Relaxed crystal structures

Ga4V2O9 (C2/m), relaxed in r2SCAN+U:
{"group": "C2/m", "cell": {"a": 12.303, "b": 9.208, "c": 5.857, "beta": 103.57}, "sites": [["Ga", "4i", 0.0921, 0, 0.7949], ["Ga", "8j", 0.0909, 0.3348, 0.7943], ["Ga", "4i", 0.1573, 0.5, 0.3089], ["V", "8j", 0.1579, 0.1656, 0.3193], ["O", "4i", 0.1627, 0, 0.1054], ["O", "8j", 0.1629, 0.3352, 0.1054], ["O", "4i", 0.175, 0, 0.5689], ["O", "8j", 0.172, 0.3364, 0.5605], ["O", "4i", 0.9957, 0.5, 0.2566], ["O", "8j", 0.9941, 0.1667, 0.257]]}

V12O29 (C2/m), relaxed in r2SCAN+U:
{"group": "C2/m", "cell": {"a": 19.496, "b": 3.533, "c": 15.162, "beta": 112.58}, "sites": [["V", "4i", 0.851, 0, 0.1165], ["V", "4i", 0.035, 0, 0.1253], ["V", "4i", 0.2236, 0, 0.1385], ["V", "4i", 0.9325, 0, 0.3933], ["V", "4i", 0.1156, 0, 0.4014], ["V", "4i", 0.2995, 0, 0.3965], ["O", "2a", 0, 0, 0], ["O", "4i", 0.1907, 0, 0.0025], ["O", "4i", 0.9403, 0, 0.1313], ["O", "4i", 0.1392, 0, 0.1378], ["O", "4i", 0.9009, 0, 0.2794], ["O", "4i", 0.0789, 0, 0.2877], ["O", "4i", 0.2707, 0, 0.2792], ["O", "4i", 0.2211, 0, 0.4162], ["O", "4i", 0.0295, 0, 0.4307], ["O", "4i", 0.544, 0, 0.1465], ["O", "4i", 0.3341, 0, 0.1394], ["O", "4i", 0.7486, 0, 0.1408], ["O", "4i", 0.6338, 0, 0.4382], ["O", "4i", 0.8335, 0, 0.4246], ["O", "4i", 0.4151, 0, 0.4156]]}

Ga4V2O9 (C2/m), relaxed in HSE06:
{"group": "C2/m", "cell": {"a": 12.313, "b": 9.197, "c": 5.853, "beta": 103.63}, "sites": [["Ga", "4i", 0.0916, 0, 0.7948], ["Ga", "8j", 0.0906, 0.3344, 0.7939], ["Ga", "4i", 0.1572, 0.5, 0.3089], ["V", "8j", 0.1578, 0.1656, 0.3198], ["O", "4i", 0.1615, 0, 0.1058], ["O", "8j", 0.1617, 0.3345, 0.1059], ["O", "4i", 0.1749, 0, 0.5688], ["O", "8j", 0.1726, 0.3359, 0.5617], ["O", "4i", 0.9955, 0.5, 0.2572], ["O", "8j", 0.9945, 0.1667, 0.2581]]}

Ga4V2O9 (P-3c1), relaxed in HSE06:
{"group": "P-3c1", "cell": {"a": 5.007, "c": 13.554}, "sites": [["Ga", "4d", "1/3", "2/3", 0.0217], ["Ga", "4d", "1/3", "2/3", 0.3134], ["V", "4c", 0, 0, 0.1464], ["O", "6f", 0.3061, 0, 0.25], ["O", "12g", 0.0292, 0.3664, 0.9174]]}
